Relaxed crystal structures

Bi2(SeO3)2(SeO4) (C2/c), relaxed in r2SCANh:
{"group": "C2/c", "cell": {"a": 15.992, "b": 7.56, "c": 8.082, "beta": 113.08}, "sites": [["Bi", "8f", 0.1798, 0.1548, 0.1512], ["Se", "4e", 0, 0.893, 0.25], ["Se", "8f", 0.1264, 0.4276, 0.4669], ["O", "8f", 0.0201, 0.2261, 0.9311], ["O", "8f", 0.092, 0.0138, 0.303], ["O", "8f", 0.1308, 0.3746, 0.2666], ["O", "8f", 0.1914, 0.2731, 0.6111], ["O", "8f", 0.2044, 0.3993, 0.018]]}

Ba2Mo3O10 (C2/m), relaxed in r2SCANh:
{"group": "C2/m", "cell": {"a": 18.558, "b": 5.877, "c": 8.04, "beta": 113.18}, "sites": [["Ba", "4i", 0.1057, 0, 0.7282], ["Ba", "4i", 0.206, 0, 0.3076], ["Mo", "4g", 0, 0.26, 0], ["Mo", "4i", 0.3158, 0, 0.9872], ["Mo", "4i", 0.42, 0, 0.5343], ["O", "4e", 0.25, 0.25, 0], ["O", "4h", 0, 0.2933, 0.5], ["O", "4i", 0.0245, 0, 0.1683], ["O", "4i", 0.275, 0, 0.7463], ["O", "4i", 0.368, 0, 0.2452], ["O", "4i", 0.4705, 0, 0.7891], ["O", "8j", 0.1027, 0.2737, 0.017], ["O", "8j", 0.1433, 0.2672, 0.4891]]}

Cs2Mo3O10 (C2/c), relaxed in r2SCANh:
{"group": "C2/c", "cell": {"a": 14.54, "b": 8.525, "c": 9.478, "beta": 97.03}, "sites": [["Cs", "8f", 0.178, 0.0778, 0.1617], ["Mo", "4e", 0, 0.7682, 0.25], ["Mo", "8f", 0.1048, 0.4336, 0.5249], ["O", "8f", 0.0237, 0.4309, 0.9042], ["O", "8f", 0.047, 0.1069, 0.8796], ["O", "8f", 0.1156, 0.2935, 0.6838], ["O", "8f", 0.1409, 0.3141, 0.3986], ["O", "8f", 0.1921, 0.4364, 0.0786]]}

Sr2W3O10 (C2/m), relaxed in r2SCANh:
{"group": "C2/m", "cell": {"a": 18.528, "b": 5.738, "c": 7.883, "beta": 113.61}, "sites": [["Sr", "4i", 0.096, 0, 0.7245], ["Sr", "4i", 0.1972, 0, 0.3232], ["W", "4g", 0, 0.2698, 0], ["W", "4i", 0.3122, 0, 0.967], ["W", "4i", 0.4144, 0, 0.509], ["O", "4e", 0.25, 0.25, 0], ["O", "4h", 0, 0.2822, 0.5], ["O", "4i", 0.022, 0, 0.1736], ["O", "4i", 0.2696, 0, 0.7237], ["O", "4i", 0.3707, 0, 0.2453], ["O", "4i", 0.4704, 0, 0.7837], ["O", "8j", 0.1073, 0.2702, 0.0248], ["O", "8j", 0.1458, 0.2584, 0.4897]]}

Ba2W3O10 (C2/m), relaxed in r2SCANh:
{"group": "C2/m", "cell": {"a": 18.634, "b": 5.858, "c": 8.046, "beta": 113.32}, "sites": [["Ba", "4i", 0.1045, 0, 0.7266], ["Ba", "4i", 0.2048, 0, 0.3124], ["W", "4g", 0, 0.2676, 0], ["W", "4i", 0.3153, 0, 0.9822], ["W", "4i", 0.4176, 0, 0.5233], ["O", "4e", 0.25, 0.25, 0], ["O", "4h", 0, 0.2913, 0.5], ["O", "4i", 0.024, 0, 0.1673], ["O", "4i", 0.271, 0, 0.7421], ["O", "4i", 0.3676, 0, 0.2507], ["O", "4i", 0.4698, 0, 0.7864], ["O", "8j", 0.1048, 0.2786, 0.0166], ["O", "8j", 0.144, 0.264, 0.4852]]}

Sc2(SeO3)2(SeO4) (P21/c), relaxed in r2SCANh:
{"group": "P2_1/c", "cell": {"a": 6.543, "b": 10.849, "c": 12.762, "beta": 104.04}, "sites": [["Sc", "4e", 0.1991, 0.16, 0.4088], ["Sc", "4e", 0.2685, 0.7091, 0.5367], ["Se", "4e", 0.1395, 0.6478, 0.7791], ["Se", "4e", 0.2869, 0.1045, 0.0455], ["Se", "4e", 0.3205, 0.5304, 0.1488], ["O", "4e", 0.0703, 0.1951, 0.0009], ["O", "4e", 0.0804, 0.2203, 0.7717], ["O", "4e", 0.0905, 0.5088, 0.8141], ["O", "4e", 0.1239, 0.6302, 0.087], ["O", "4e", 0.23, 0.5278, 0.4794], ["O", "4e", 0.2713, 0.7245, 0.8833], ["O", "4e", 0.2896, 0.6368, 0.6936], ["O", "4e", 0.3106, 0.0739, 0.5528], ["O", "4e", 0.4126, 0.1809, 0.9618], ["O", "4e", 0.492, 0.1314, 0.3695]]}

Rb2Mo3O10 (C2/c), relaxed in r2SCANh:
{"group": "C2/c", "cell": {"a": 14.154, "b": 8.171, "c": 9.201, "beta": 97.92}, "sites": [["Rb", "8f", 0.1816, 0.0855, 0.1593], ["Mo", "4e", 0, 0.7872, 0.25], ["Mo", "8f", 0.1076, 0.428, 0.5226], ["O", "8f", 0.0246, 0.4202, 0.9071], ["O", "8f", 0.0514, 0.0831, 0.8827], ["O", "8f", 0.119, 0.2755, 0.6811], ["O", "8f", 0.1408, 0.3107, 0.3854], ["O", "8f", 0.1996, 0.4406, 0.0813]]}
